Relaxed structures from a DFT study of these cases:
- AlCl3 adsorbed on a full inhibitor layer of (dimethylamino)trimethylsilane (bound by SiMe3(NMe2) → SiC5H14N* + ½ H2; 1.9 per nm²) on bare Ru(0001)
- the reaction AlCl3 → AlCl2* + Cl* at a full inhibitor layer of (dimethylamino)trimethylsilane (bound by SiMe3(NMe2) → SiC5H14N* + ½ H2; 1.9 per nm²) on bare Ru(0001)
- the reaction [C5H14NSi]* + AlCl3 → Cl* + [C5H14NSi]AlCl2* at a full inhibitor layer of (dimethylamino)trimethylsilane (bound by SiMe3(NMe2) → SiC5H14N* + ½ H2; 1.9 per nm²) on bare Ru(0001)
- AlCl3 adsorbed on a full inhibitor layer of (dimethylamino)trimethylsilane (bound by SiMe3(NMe2) → SiC5H14N* + ½ H2; 1.9 per nm²), less one molecule per cell, on bare Ru(0001)
- the reaction AlCl3 → AlCl2* + Cl* at a full inhibitor layer of (dimethylamino)trimethylsilane (bound by SiMe3(NMe2) → SiC5H14N* + ½ H2; 1.9 per nm²), less one molecule per cell, on bare Ru(0001)

They can include metastable forms and reference structures, such as a clean host or a free molecule. Learned potentials proposed many of the starting structures, and made any amorphous part.

A slab (C15H42N3Ru100Si3), relaxed in r2SCAN+rVV10 with the first 50 atoms held:
163
Lattice="13.485 0 0 -6.7425 11.6784 0 0 0 25" pbc="T T F"
Ru 0 1.557 6
Ru 2.697 1.557 6
Ru 5.394 1.557 6
Ru 8.091 1.557 6
Ru 10.788 1.557 6
Ru -1.349 3.893 6
Ru 1.348 3.893 6
Ru 4.045 3.893 6
Ru 6.742 3.893 6
Ru 9.439 3.893 6
Ru -2.697 6.229 6
Ru 0 6.229 6
Ru 2.697 6.229 6
Ru 5.394 6.229 6
Ru 8.091 6.229 6
Ru -4.046 8.564 6
Ru -1.349 8.564 6
Ru 1.348 8.564 6
Ru 4.045 8.564 6
Ru 6.742 8.564 6
Ru -5.394 10.9 6
Ru -2.697 10.9 6
Ru 0 10.9 6
Ru 2.697 10.9 6
Ru 5.394 10.9 6
Ru 1.348 0.779 8.126
Ru 4.045 0.779 8.126
Ru 6.742 0.779 8.126
Ru 9.439 0.779 8.126
Ru 12.136 0.779 8.126
Ru 0 3.114 8.126
Ru 2.697 3.114 8.126
Ru 5.394 3.114 8.126
Ru 8.091 3.114 8.126
Ru 10.788 3.114 8.126
Ru -1.349 5.45 8.126
Ru 1.348 5.45 8.126
Ru 4.045 5.45 8.126
Ru 6.742 5.45 8.126
Ru 9.439 5.45 8.126
Ru -2.697 7.786 8.126
Ru 0 7.786 8.126
Ru 2.697 7.786 8.126
Ru 5.394 7.786 8.126
Ru 8.091 7.786 8.126
Ru -4.046 10.121 8.126
Ru -1.349 10.121 8.126
Ru 1.348 10.121 8.126
Ru 4.045 10.121 8.126
Ru 6.742 10.121 8.126
Ru 0.006 1.57 10.249
Ru 2.706 1.564 10.215
Ru 4.052 3.897 10.243
Ru 9.441 3.89 10.23
Ru -0.011 6.231 10.248
Ru 2.702 6.229 10.247
Ru 1.345 8.569 10.212
Ru -5.385 10.899 10.249
Ru -2.702 10.901 10.247
Ru -0.001 10.899 10.244
Ru 5.399 1.558 10.255
Ru 8.09 1.558 10.254
Ru 10.789 1.558 10.251
Ru -1.34 3.888 10.261
Ru 1.348 3.883 10.254
Ru 6.751 3.9 10.257
Ru -2.7 6.209 10.25
Ru 5.405 6.229 10.259
Ru 8.086 6.217 10.255
Ru -4.047 8.571 10.25
Ru -1.346 8.563 10.265
Ru 4.049 8.573 10.284
Ru 6.731 8.566 10.267
Ru 2.695 10.896 10.251
Ru 5.385 10.893 10.271
Ru 1.333 0.751 12.309
Ru 4.058 0.771 12.29
Ru 6.74 0.779 12.297
Ru 9.415 0.806 12.287
Ru 12.148 0.786 12.296
Ru 2.736 3.119 12.277
Ru 5.383 3.095 12.287
Ru 8.119 3.093 12.29
Ru 10.769 3.125 12.291
Ru -1.333 5.442 12.292
Ru 1.354 5.431 12.277
Ru 4.023 5.439 12.281
Ru 9.44 5.488 12.344
Ru -2.679 7.772 12.305
Ru -0.011 7.786 12.338
Ru 2.704 7.763 12.321
Ru 5.381 7.79 12.304
Ru 8.11 7.791 12.305
Ru -4.001 10.131 12.298
Ru 1.335 10.105 12.328
Ru 6.76 10.123 12.321
Ru -1.391 10.154 12.294
Ru 0.034 3.145 12.407
Ru 6.713 5.42 12.406
Ru 4.013 10.148 12.395
C 1.367 8.629 13.941
C 0.176 0.259 14.042
C 9.236 6.769 14.079
H 12.559 0.56 14.167
H 8.49 7.654 14.184
H 2.236 7.883 14.169
H 0.444 8.057 14.29
H -3.324 7.205 14.516
H 6.967 10.908 14.468
H 3.316 2.022 14.719
N 0.244 3.104 14.742
N 6.695 5.388 14.729
H 4.811 6.326 14.766
H 7.461 0.415 14.881
H 6.736 3.27 14.916
H 9.244 3.319 14.939
H 5.12 3.992 14.862
H 2.126 4.086 14.87
H -1.465 4.31 14.921
H 0.715 5.157 14.873
H 6.188 7.438 14.865
H 9.801 0.778 14.983
H 11.682 2.581 14.952
N 3.447 10.372 15.035
C 6.139 4.12 15.249
C 1.106 4.197 15.239
C 5.808 6.468 15.199
Si 0.904 1.484 15.253
C -1.103 3.346 15.293
Si 8.397 5.652 15.318
H 5.428 9.715 15.303
Si 1.75 9.838 15.308
H 4.21 8.449 15.411
H -0.445 10.9 15.434
H 11.411 0.323 15.546
H 3.109 0.494 15.547
C 2.751 1.528 15.515
C 10.36 0.049 15.576
C 0.577 11.265 15.581
C 4.427 9.482 15.673
C 9.163 4.018 15.776
H 10.167 4.21 16.16
H 6.095 4.13 16.349
H 1.111 4.223 16.34
H 5.721 6.472 16.294
H -1.084 3.364 16.391
H 2.989 2.003 16.473
H 10.035 0.118 16.627
H 8.592 3.549 16.583
H 0.662 11.643 16.606
H 7.892 7.603 16.83
H 4.422 9.582 16.768
C 8.288 6.593 16.947
H 2.273 7.935 16.874
C 1.704 8.866 16.921
C 0.255 1.114 16.986
H 12.656 1.055 17.075
H 0.663 8.606 17.138
H 0.665 0.148 17.296
H 9.297 6.686 17.359
H 0.612 1.857 17.706
H 7.681 6.073 17.693
H 2.075 9.449 17.769

A slab (C15H42N3Ru100Si3), relaxed in r2SCAN+rVV10 with the first 50 atoms held:
163
Lattice="13.485 0 0 -6.7425 11.6784 0 0 0 25" pbc="T T F"
Ru 0 1.557 6
Ru 2.697 1.557 6
Ru 5.394 1.557 6
Ru 8.091 1.557 6
Ru 10.788 1.557 6
Ru -1.349 3.893 6
Ru 1.348 3.893 6
Ru 4.045 3.893 6
Ru 6.742 3.893 6
Ru 9.439 3.893 6
Ru -2.697 6.229 6
Ru 0 6.229 6
Ru 2.697 6.229 6
Ru 5.394 6.229 6
Ru 8.091 6.229 6
Ru -4.046 8.564 6
Ru -1.349 8.564 6
Ru 1.348 8.564 6
Ru 4.045 8.564 6
Ru 6.742 8.564 6
Ru -5.394 10.9 6
Ru -2.697 10.9 6
Ru 0 10.9 6
Ru 2.697 10.9 6
Ru 5.394 10.9 6
Ru 1.348 0.779 8.126
Ru 4.045 0.779 8.126
Ru 6.742 0.779 8.126
Ru 9.439 0.779 8.126
Ru 12.136 0.779 8.126
Ru 0 3.114 8.126
Ru 2.697 3.114 8.126
Ru 5.394 3.114 8.126
Ru 8.091 3.114 8.126
Ru 10.788 3.114 8.126
Ru -1.349 5.45 8.126
Ru 1.348 5.45 8.126
Ru 4.045 5.45 8.126
Ru 6.742 5.45 8.126
Ru 9.439 5.45 8.126
Ru -2.697 7.786 8.126
Ru 0 7.786 8.126
Ru 2.697 7.786 8.126
Ru 5.394 7.786 8.126
Ru 8.091 7.786 8.126
Ru -4.046 10.121 8.126
Ru -1.349 10.121 8.126
Ru 1.348 10.121 8.126
Ru 4.045 10.121 8.126
Ru 6.742 10.121 8.126
Ru 8.091 1.561 10.249
Ru -1.341 3.892 10.249
Ru 9.436 3.882 10.249
Ru -2.686 6.219 10.248
Ru 0.002 6.228 10.247
Ru 8.075 6.227 10.25
Ru -4.059 8.564 10.249
Ru 4.041 8.565 10.247
Ru 6.732 8.564 10.238
Ru -2.678 10.889 10.225
Ru 2.697 10.898 10.249
Ru 0.012 1.568 10.259
Ru 2.699 1.56 10.252
Ru 5.395 1.56 10.261
Ru 10.789 1.55 10.263
Ru 1.344 3.886 10.265
Ru 4.048 3.896 10.25
Ru 6.739 3.903 10.263
Ru 2.695 6.229 10.257
Ru 5.397 6.23 10.258
Ru -1.338 8.568 10.252
Ru 1.35 8.563 10.252
Ru -5.39 10.91 10.257
Ru 0.002 10.895 10.251
Ru 5.39 10.899 10.253
Ru 1.307 0.761 12.344
Ru 4.063 0.761 12.321
Ru 6.764 0.816 12.305
Ru 9.448 0.78 12.296
Ru 12.11 0.756 12.283
Ru 2.719 3.13 12.311
Ru 5.382 3.107 12.287
Ru 8.097 3.084 12.293
Ru 10.758 3.107 12.287
Ru -1.319 5.472 12.281
Ru 1.361 5.48 12.293
Ru 4.027 5.452 12.293
Ru 9.458 5.454 12.297
Ru 8.128 7.75 12.326
Ru -2.694 7.764 12.292
Ru 0.01 7.781 12.298
Ru 2.7 7.779 12.303
Ru 5.367 7.811 12.292
Ru -4.028 10.126 12.302
Ru 1.362 10.113 12.316
Ru 4.051 10.121 12.301
Ru 6.746 10.089 12.285
Ru -0.035 3.137 12.405
Ru 6.703 5.453 12.403
Ru -1.35 10.12 12.366
C 9.2 6.929 14.029
C -2.532 10.762 14.038
H 4.014 0.198 14.237
H 9.553 5.83 14.17
H -3.557 10.27 14.221
C 0.866 0.464 14.427
H -3.42 7.499 14.435
H 1.345 10.424 14.401
H 2.822 3.542 14.536
H 13.362 0.008 14.617
H 6.931 0.999 14.553
H 11.123 3.384 14.584
N -0.251 3.195 14.702
N 6.71 5.527 14.736
H 6.488 3.437 14.836
H -0.841 5.222 14.824
H 11.7 1.722 14.854
H 8.169 3.983 14.888
H 4.69 4.943 14.9
H 0.906 4.965 14.904
H 4.94 6.694 14.929
H 6.156 8.727 14.869
H -5.152 11.437 14.852
C 11.879 2.77 15.107
H -1.047 7.938 15.143
C 7.155 4.207 15.236
C -0.058 4.562 15.222
C 5.345 5.74 15.268
Si 7.814 6.869 15.277
Si 0.967 2.032 15.378
C 2.622 2.897 15.412
H 3.437 2.171 15.457
C 1.092 10.297 15.494
C 6.777 0.749 15.636
C 6.881 8.442 15.636
H 1.002 9.228 15.676
H 7.61 9.258 15.694
Si -1.677 10.301 15.676
N -0.098 11.012 15.851
H 5.888 1.29 15.966
C -1.497 8.471 15.986
H 1.967 10.691 16.026
H 7.655 1.15 16.159
H 11.727 2.913 16.186
H -2.466 8.015 16.198
H 2.694 3.551 16.288
H 7.13 4.167 16.333
H -0.121 4.579 16.321
H 5.343 5.71 16.369
H 6.373 8.377 16.604
H 9.244 5.527 16.862
C 8.543 6.362 16.938
H -0.873 8.326 16.873
H 3.895 0.425 16.979
H -3.773 10.608 16.962
C -2.76 11.015 17.034
C 0.514 1.728 17.181
H -0.393 1.13 17.286
H 9.088 7.215 17.354
H 1.329 1.164 17.646
H 7.771 6.094 17.665
H 0.389 2.648 17.76
H -2.362 10.763 18.02

A slab (AlC15Cl3H42N3Ru100Si3), relaxed in r2SCAN+rVV10 with the first 50 atoms held:
167
Lattice="13.485 0 0 -6.7425 11.6784 0 0 0 27.5" pbc="T T F"
Ru 0 1.557 6
Ru 2.697 1.557 6
Ru 5.394 1.557 6
Ru 8.091 1.557 6
Ru 10.788 1.557 6
Ru -1.349 3.893 6
Ru 1.348 3.893 6
Ru 4.045 3.893 6
Ru 6.742 3.893 6
Ru 9.439 3.893 6
Ru -2.697 6.229 6
Ru 0 6.229 6
Ru 2.697 6.229 6
Ru 5.394 6.229 6
Ru 8.091 6.229 6
Ru -4.046 8.564 6
Ru -1.349 8.564 6
Ru 1.348 8.564 6
Ru 4.045 8.564 6
Ru 6.742 8.564 6
Ru -5.394 10.9 6
Ru -2.697 10.9 6
Ru 0 10.9 6
Ru 2.697 10.9 6
Ru 5.394 10.9 6
Ru 1.348 0.779 8.126
Ru 4.045 0.779 8.126
Ru 6.742 0.779 8.126
Ru 9.439 0.779 8.126
Ru 12.136 0.779 8.126
Ru 0 3.114 8.126
Ru 2.697 3.114 8.126
Ru 5.394 3.114 8.126
Ru 8.091 3.114 8.126
Ru 10.788 3.114 8.126
Ru -1.349 5.45 8.126
Ru 1.348 5.45 8.126
Ru 4.045 5.45 8.126
Ru 6.742 5.45 8.126
Ru 9.439 5.45 8.126
Ru -2.697 7.786 8.126
Ru 0 7.786 8.126
Ru 2.697 7.786 8.126
Ru 5.394 7.786 8.126
Ru 8.091 7.786 8.126
Ru -4.046 10.121 8.126
Ru -1.349 10.121 8.126
Ru 1.348 10.121 8.126
Ru 4.045 10.121 8.126
Ru 6.742 10.121 8.126
Ru 2.703 1.558 10.247
Ru -2.696 6.227 10.248
Ru 0.006 6.226 10.246
Ru 8.078 6.226 10.249
Ru -4.053 8.558 10.246
Ru -1.343 8.566 10.244
Ru 1.35 8.569 10.241
Ru -2.701 10.907 10.207
Ru 0.012 10.893 10.236
Ru 5.397 10.894 10.245
Ru 0.01 1.572 10.279
Ru 5.389 1.553 10.267
Ru 8.091 1.566 10.263
Ru 10.784 1.562 10.25
Ru -1.337 3.891 10.255
Ru 1.342 3.885 10.266
Ru 4.05 3.899 10.252
Ru 6.741 3.898 10.259
Ru 9.439 3.888 10.253
Ru 2.701 6.225 10.258
Ru 5.401 6.221 10.267
Ru 4.044 8.553 10.258
Ru 6.74 8.555 10.263
Ru -5.391 10.911 10.255
Ru 2.69 10.89 10.252
Ru 1.318 0.766 12.347
Ru 4.053 0.763 12.326
Ru 6.757 0.797 12.301
Ru 9.44 0.781 12.311
Ru 12.119 0.771 12.275
Ru 2.725 3.113 12.304
Ru 5.39 3.096 12.287
Ru 8.098 3.103 12.289
Ru 10.771 3.155 12.295
Ru 4.016 5.44 12.287
Ru 9.472 5.448 12.274
Ru -1.37 5.483 12.281
Ru 1.378 5.474 12.294
Ru -2.671 7.751 12.279
Ru 0.014 7.767 12.305
Ru 2.665 7.775 12.294
Ru 5.372 7.78 12.33
Ru 8.122 7.793 12.34
Ru -4.016 10.122 12.287
Ru 1.337 10.082 12.301
Ru 4.032 10.121 12.294
Ru 6.776 10.115 12.279
Ru -0.009 3.147 12.399
Ru 6.752 5.425 12.392
Ru -1.323 10.122 12.385
C -2.594 10.748 14.026
H 4.656 7.87 14.245
H -3.51 10.194 14.348
Cl 3.955 11.567 14.283
H 4.078 0.122 14.398
C 0.89 0.449 14.425
H 7.454 0.503 14.392
H 3.07 3.252 14.533
C 8.263 7.953 14.469
H 11.283 3.682 14.583
H 6.661 11.656 14.642
N -0.121 3.282 14.674
H 7.949 3.565 14.672
H 1.217 4.939 14.749
N 6.789 5.342 14.669
Si -1.049 9.82 14.652
H 5.545 3.637 14.787
H -0.511 5.353 14.79
H -4.242 7.614 14.825
H 8.158 9 14.791
H 8.888 5.064 14.854
H 4.68 5.185 14.854
H -5.098 11.456 14.851
H 11.705 1.995 14.993
H 5.9 1.114 15.078
C -1.502 3.034 15.142
C 0.24 4.636 15.142
C 7.955 4.565 15.137
C 5.583 4.662 15.183
H -2.128 7.696 15.244
C 5.256 7.889 15.189
C 6.829 0.592 15.306
Si 6.915 7.042 15.315
H 1.754 10.241 15.269
Si 1 2.024 15.381
H 5.386 8.946 15.439
C 2.704 2.781 15.463
H -0.393 7.605 15.477
C -1.266 8.244 15.635
H 3.437 2.017 15.737
H 4.558 7.458 15.916
N -0.176 10.922 15.859
H 7.393 1.19 16.022
H -1.604 3.281 16.206
H 2.741 3.553 16.238
H 7.927 4.429 16.226
H 0.27 4.681 16.241
C 1.151 10.31 16.181
H 5.594 4.596 16.279
H 1.014 9.322 16.611
H -3.72 11.477 16.631
H -1.391 8.4 16.71
H -3.442 9.749 16.848
H 1.67 10.935 16.91
H -0.482 1.214 17.232
C 0.465 1.752 17.158
C 7.264 6.918 17.155
C -3.22 10.737 17.259
H 8.263 6.531 17.367
Al -1.327 11.126 17.548
H 7.222 7.929 17.573
H 1.226 1.143 17.654
H 0.377 2.68 17.729
H 6.539 6.313 17.705
Cl 5.688 1.51 18.112
H -3.695 10.785 18.246
Cl -0.419 9.805 18.967

A slab (AlC10Cl3H28N2Ru100Si2), relaxed in r2SCAN+rVV10 with the first 50 atoms held:
146
Lattice="13.485 0 0 -6.7425 11.6784 0 0 0 25" pbc="T T F"
Ru 0 1.557 6
Ru 2.697 1.557 6
Ru 5.394 1.557 6
Ru 8.091 1.557 6
Ru 10.788 1.557 6
Ru -1.349 3.893 6
Ru 1.348 3.893 6
Ru 4.045 3.893 6
Ru 6.742 3.893 6
Ru 9.439 3.893 6
Ru -2.697 6.229 6
Ru 0 6.229 6
Ru 2.697 6.229 6
Ru 5.394 6.229 6
Ru 8.091 6.229 6
Ru -4.046 8.564 6
Ru -1.349 8.564 6
Ru 1.348 8.564 6
Ru 4.045 8.564 6
Ru 6.742 8.564 6
Ru -5.394 10.9 6
Ru -2.697 10.9 6
Ru 0 10.9 6
Ru 2.697 10.9 6
Ru 5.394 10.9 6
Ru 1.348 0.779 8.126
Ru 4.045 0.779 8.126
Ru 6.742 0.779 8.126
Ru 9.439 0.779 8.126
Ru 12.136 0.779 8.126
Ru 0 3.114 8.126
Ru 2.697 3.114 8.126
Ru 5.394 3.114 8.126
Ru 8.091 3.114 8.126
Ru 10.788 3.114 8.126
Ru -1.349 5.45 8.126
Ru 1.348 5.45 8.126
Ru 4.045 5.45 8.126
Ru 6.742 5.45 8.126
Ru 9.439 5.45 8.126
Ru -2.697 7.786 8.126
Ru 0 7.786 8.126
Ru 2.697 7.786 8.126
Ru 5.394 7.786 8.126
Ru 8.091 7.786 8.126
Ru -4.046 10.121 8.126
Ru -1.349 10.121 8.126
Ru 1.348 10.121 8.126
Ru 4.045 10.121 8.126
Ru 6.742 10.121 8.126
Ru 0.002 1.567 10.249
Ru 8.087 1.56 10.247
Ru 4.047 3.9 10.249
Ru 9.438 3.886 10.227
Ru -2.693 6.232 10.232
Ru -1.343 8.562 10.239
Ru 0.009 10.893 10.247
Ru 2.693 1.566 10.256
Ru 5.394 1.565 10.256
Ru 10.784 1.551 10.258
Ru -1.341 3.891 10.251
Ru 1.345 3.888 10.264
Ru 6.746 3.898 10.258
Ru 0.005 6.222 10.253
Ru 2.693 6.227 10.263
Ru 5.394 6.229 10.255
Ru 8.089 6.227 10.273
Ru -4.044 8.556 10.257
Ru 1.346 8.574 10.263
Ru 4.041 8.564 10.251
Ru 6.736 8.559 10.261
Ru -5.397 10.913 10.252
Ru -2.687 10.894 10.251
Ru 2.686 10.89 10.257
Ru 5.389 10.9 10.264
Ru 1.335 0.748 12.329
Ru 4.058 0.784 12.282
Ru 6.737 0.824 12.275
Ru 9.456 0.791 12.292
Ru 12.103 0.761 12.28
Ru 2.726 3.129 12.326
Ru 5.408 3.092 12.287
Ru 8.101 3.096 12.297
Ru 10.751 3.125 12.287
Ru 9.48 5.432 12.304
Ru -1.37 5.458 12.282
Ru 1.359 5.472 12.291
Ru 4.017 5.481 12.295
Ru -2.681 7.751 12.282
Ru -0.006 7.759 12.308
Ru 2.709 7.76 12.295
Ru 5.342 7.806 12.299
Ru 8.092 7.82 12.344
Ru -4.037 10.126 12.276
Ru -1.377 10.143 12.317
Ru 4.063 10.123 12.297
Ru 6.706 10.118 12.29
Ru -0.018 3.11 12.387
Ru 6.713 5.43 12.357
Ru 1.339 10.139 12.401
C 1.266 0.368 14.428
H 3.007 3.627 14.354
H 0.145 7.344 14.444
C -1.77 10.475 14.381
Al 8.641 6.024 14.533
H 11.235 3.089 14.647
H 9.149 0.39 14.67
N -0.124 3.05 14.651
H -2.671 9.949 14.739
N 1.265 10.278 14.678
H -6.327 11.422 14.735
H -1.876 11.533 14.672
H 7.39 0.639 14.782
H 11.953 1.458 14.785
H -0.89 5.011 14.83
Cl 8.195 8.257 14.812
H -4.571 11.528 14.779
H 0.888 4.907 14.859
Cl 6.531 5.261 14.858
H 2.301 8.438 14.928
H 3.326 9.88 14.936
C -1.427 2.506 15.09
C 1.475 11.676 15.109
C 2.816 2.961 15.227
C -0.035 4.424 15.191
Si 1.219 1.995 15.296
H 3.67 2.283 15.297
H -1.378 7.465 15.346
C -0.352 7.844 15.3
C 2.362 9.475 15.265
Si -0.358 9.707 15.301
H 2.869 3.653 16.074
H 8.306 0.064 16.201
H 11.949 2.578 16.18
H 0.182 7.477 16.183
H -0.075 4.423 16.289
Cl 9.762 5.53 16.303
H 2.328 9.506 16.363
C 0.875 1.723 17.124
C -0.492 10.209 17.107
H -0.634 11.284 17.239
H 0.033 1.049 17.294
H -1.384 9.712 17.503
H 1.759 1.25 17.563
H 0.694 2.647 17.68
H 0.354 9.895 17.722

A slab (AlC10Cl3H28N2Ru100Si2), relaxed in r2SCAN+rVV10 with the first 50 atoms held:
146
Lattice="13.485 0 0 -6.7425 11.6784 0 0 0 25" pbc="T T F"
Ru 0 1.557 6
Ru 2.697 1.557 6
Ru 5.394 1.557 6
Ru 8.091 1.557 6
Ru 10.788 1.557 6
Ru -1.349 3.893 6
Ru 1.348 3.893 6
Ru 4.045 3.893 6
Ru 6.742 3.893 6
Ru 9.439 3.893 6
Ru -2.697 6.229 6
Ru 0 6.229 6
Ru 2.697 6.229 6
Ru 5.394 6.229 6
Ru 8.091 6.229 6
Ru -4.046 8.564 6
Ru -1.349 8.564 6
Ru 1.348 8.564 6
Ru 4.045 8.564 6
Ru 6.742 8.564 6
Ru -5.394 10.9 6
Ru -2.697 10.9 6
Ru 0 10.9 6
Ru 2.697 10.9 6
Ru 5.394 10.9 6
Ru 1.348 0.779 8.126
Ru 4.045 0.779 8.126
Ru 6.742 0.779 8.126
Ru 9.439 0.779 8.126
Ru 12.136 0.779 8.126
Ru 0 3.114 8.126
Ru 2.697 3.114 8.126
Ru 5.394 3.114 8.126
Ru 8.091 3.114 8.126
Ru 10.788 3.114 8.126
Ru -1.349 5.45 8.126
Ru 1.348 5.45 8.126
Ru 4.045 5.45 8.126
Ru 6.742 5.45 8.126
Ru 9.439 5.45 8.126
Ru -2.697 7.786 8.126
Ru 0 7.786 8.126
Ru 2.697 7.786 8.126
Ru 5.394 7.786 8.126
Ru 8.091 7.786 8.126
Ru -4.046 10.121 8.126
Ru -1.349 10.121 8.126
Ru 1.348 10.121 8.126
Ru 4.045 10.121 8.126
Ru 6.742 10.121 8.126
Ru 2.698 1.56 10.238
Ru 10.778 1.567 10.249
Ru -2.704 6.222 10.233
Ru 0.002 6.227 10.243
Ru 5.386 6.226 10.241
Ru -1.337 8.565 10.195
Ru 4.033 8.571 10.24
Ru 6.738 8.571 10.245
Ru 5.387 10.893 10.248
Ru 0.01 1.575 10.251
Ru 5.393 1.566 10.254
Ru 8.094 1.563 10.254
Ru -1.338 3.886 10.258
Ru 1.345 3.886 10.261
Ru 4.046 3.897 10.258
Ru 6.739 3.884 10.253
Ru 9.433 3.892 10.261
Ru 2.697 6.23 10.259
Ru 8.102 6.225 10.255
Ru -4.049 8.565 10.269
Ru 1.345 8.571 10.263
Ru -5.38 10.903 10.272
Ru -2.694 10.881 10.274
Ru 0.007 10.886 10.255
Ru 2.693 10.901 10.253
Ru 1.293 0.779 12.33
Ru 4.033 0.781 12.29
Ru 6.717 0.792 12.303
Ru 9.445 0.807 12.293
Ru 12.13 0.759 12.287
Ru 2.721 3.118 12.296
Ru 5.367 3.131 12.299
Ru 8.094 3.124 12.302
Ru 10.754 3.131 12.296
Ru 4.009 5.427 12.298
Ru 6.735 5.425 12.314
Ru 9.479 5.429 12.311
Ru -1.359 5.489 12.283
Ru 1.357 5.473 12.295
Ru -2.63 7.771 12.274
Ru -0.005 7.767 12.291
Ru 2.69 7.767 12.291
Ru 5.366 7.788 12.307
Ru 4.047 10.099 12.272
Ru -1.322 10.158 12.338
Ru 6.733 10.157 12.301
Ru -0.002 3.155 12.406
Ru 8.047 7.751 12.351
Ru -4.04 10.11 12.386
Ru 1.403 10.119 12.409
C 0.059 0.283 14.039
C -1.09 11.401 14.086
H 12.419 0.531 14.169
H 6.335 0.653 14.186
Cl 6.642 7.041 14.25
Al -3.811 7.789 14.37
H 4.71 0.098 14.529
H 6.871 10.949 14.494
H 3.282 11.486 14.64
N -0.086 3.144 14.711
N 1.546 10.283 14.704
H 8.506 0.728 14.762
H 3.033 2.313 14.819
H 11.383 2.45 14.796
H -1.913 4.214 14.791
H 1.684 4.3 14.947
H 0.173 5.227 14.93
H -0.633 7.892 14.909
H 1.853 8.194 14.947
H 3.33 9.169 14.902
Cl -4.141 9.923 15.011
C 2.284 11.503 15.1
C -1.49 3.278 15.171
Si 0.655 1.574 15.272
C 0.645 4.302 15.279
C 2.298 9.138 15.267
Si -0.166 10.338 15.325
C 2.467 1.829 15.621
C -0.684 8.602 15.739
H 2.922 0.851 15.799
H -1.714 8.615 16.103
Cl 9.654 6.623 16.158
H 2.409 11.556 16.189
H -1.548 3.298 16.265
H 0.609 4.288 16.377
H 2.317 9.181 16.366
H 2.58 2.419 16.536
H -0.065 8.232 16.561
H 6.808 0.64 16.858
H 12.319 0.881 16.859
C -0.102 1.118 16.927
C -0.176 11.259 16.961
H 0.411 0.223 17.294
H -1.185 11.19 17.378
H 0.028 1.899 17.681
H 0.506 10.821 17.695
